Relaxed structures from a DFT study of CF2 adsorbed on a free monolayer of WSe2

They can include metastable forms and reference structures, such as a clean host or a free molecule. Learned potentials proposed many of the starting structures, and made any amorphous part.

A slab (CF2Se32W16), relaxed in r2SCAN+rVV10 with the first atom held:
51
Lattice="13.1999 0 0 -6.5999 11.4314 0 0 0 20" pbc="T T F"
Se 1.65 0.953 5
Se 4.951 0.952 5
Se 8.25 0.952 5
Se 11.552 0.953 5.003
Se 0.001 3.809 5
Se 3.301 3.81 5.001
Se 6.601 3.81 5.001
Se 9.901 3.811 4.999
Se -1.648 6.668 5
Se 1.651 6.667 5
Se 4.951 6.668 5.001
Se 8.251 6.668 5
Se -3.299 9.526 5
Se 0.001 9.526 5.001
Se 3.301 9.525 5
Se 6.602 9.525 4.999
W 0.005 1.907 6.669
W 3.3 1.904 6.665
W 6.601 1.905 6.665
W 9.897 1.908 6.663
W -1.648 4.762 6.664
W 1.65 4.762 6.665
W 4.951 4.762 6.665
W 8.251 4.763 6.665
W -3.299 7.62 6.665
W 0.002 7.62 6.665
W 3.301 7.62 6.665
W 6.601 7.62 6.665
W -4.949 10.479 6.664
W -1.649 10.479 6.665
W 1.652 10.479 6.665
W 4.952 10.474 6.663
Se 1.653 0.951 8.332
Se 4.95 0.952 8.329
Se 8.25 0.952 8.33
Se 11.55 0.952 8.32
Se 0.001 3.811 8.333
Se 3.3 3.809 8.329
Se 6.601 3.81 8.329
Se 9.901 3.811 8.33
Se -1.648 6.667 8.329
Se 1.651 6.667 8.329
Se 4.951 6.667 8.329
Se 8.251 6.668 8.329
Se -3.299 9.526 8.329
Se 0.001 9.526 8.329
Se 3.301 9.525 8.33
Se 6.603 9.525 8.33
C -0.582 1.513 11.127
F 12.672 0.282 11.568
F 11.536 2.01 11.67

A slab (CF2Se32W16), relaxed in r2SCAN+rVV10 with the first atom held:
51
Lattice="13.1999 0 0 -6.5999 11.4314 0 0 0 20" pbc="T T F"
Se 1.65 0.953 5
Se 4.951 0.953 5
Se 8.251 0.954 5.001
Se 11.55 0.954 5
Se -0.001 3.811 5.002
Se 3.302 3.81 4.997
Se 6.601 3.811 4.998
Se 9.901 3.811 4.999
Se -1.65 6.668 5.001
Se 1.651 6.671 4.998
Se 4.951 6.669 4.999
Se 8.252 6.67 4.999
Se -3.299 9.527 5.001
Se 0 9.527 5.001
Se 3.3 9.527 4.999
Se 6.602 9.527 4.999
W 0 1.902 6.666
W 3.3 1.906 6.664
W 6.601 1.906 6.664
W 9.901 1.907 6.666
W -1.654 4.764 6.666
W 1.656 4.766 6.66
W 4.951 4.764 6.663
W 8.251 4.763 6.662
W -3.299 7.622 6.666
W 0.001 7.621 6.665
W 3.301 7.622 6.663
W 6.601 7.622 6.663
W -4.949 10.48 6.665
W -1.65 10.479 6.665
W 1.651 10.479 6.665
W 4.951 10.479 6.662
Se 1.652 0.953 8.331
Se 4.95 0.954 8.329
Se 8.251 0.954 8.33
Se 11.549 0.95 8.33
Se 0.003 3.813 8.318
Se 3.302 3.812 8.328
Se 6.601 3.812 8.328
Se 9.896 3.812 8.331
Se -1.65 6.669 8.332
Se 1.652 6.669 8.328
Se 4.951 6.669 8.327
Se 8.25 6.668 8.328
Se -3.3 9.527 8.33
Se 0.001 9.527 8.329
Se 3.302 9.527 8.328
Se 6.6 9.527 8.329
C -0.93 3.127 11.193
F -0.034 2.197 11.407
F -0.45 4.188 11.787

A slab (CF2Se32W16), relaxed in r2SCAN+rVV10 with the first atom held:
51
Lattice="13.1999 0 0 -6.5999 11.4314 0 0 0 20" pbc="T T F"
Se 1.65 0.953 5
Se 4.95 0.953 5
Se 8.25 0.953 5
Se 11.55 0.952 5
Se 0 3.811 5
Se 3.3 3.811 5
Se 6.599 3.81 4.999
Se 9.9 3.81 5
Se -1.649 6.669 4.999
Se 1.65 6.669 5
Se 4.951 6.669 5
Se 8.249 6.669 5.003
Se -3.3 9.528 4.999
Se 0 9.526 5
Se 3.301 9.526 5.001
Se 6.6 9.525 5
W 0 1.905 6.665
W 3.3 1.905 6.665
W 6.6 1.905 6.665
W 9.9 1.905 6.665
W -1.65 4.764 6.665
W 1.65 4.764 6.665
W 4.95 4.764 6.664
W 8.249 4.759 6.663
W -3.296 7.624 6.663
W 0.001 7.621 6.665
W 3.301 7.62 6.664
W 6.596 7.623 6.669
W -4.951 10.478 6.664
W -1.65 10.479 6.665
W 1.65 10.479 6.665
W 4.951 10.479 6.665
Se 1.65 0.952 8.329
Se 4.95 0.953 8.329
Se 8.25 0.952 8.329
Se 11.55 0.952 8.329
Se 0 3.811 8.329
Se 3.3 3.811 8.329
Se 6.598 3.81 8.33
Se 9.9 3.81 8.329
Se -1.649 6.669 8.329
Se 1.651 6.669 8.329
Se 4.949 6.668 8.332
Se 8.251 6.668 8.319
Se -3.3 9.528 8.33
Se 0 9.527 8.329
Se 3.301 9.526 8.329
Se 6.6 9.528 8.332
C 7.214 7.276 11.127
F 7.28 6.073 11.637
F 8.265 7.893 11.602
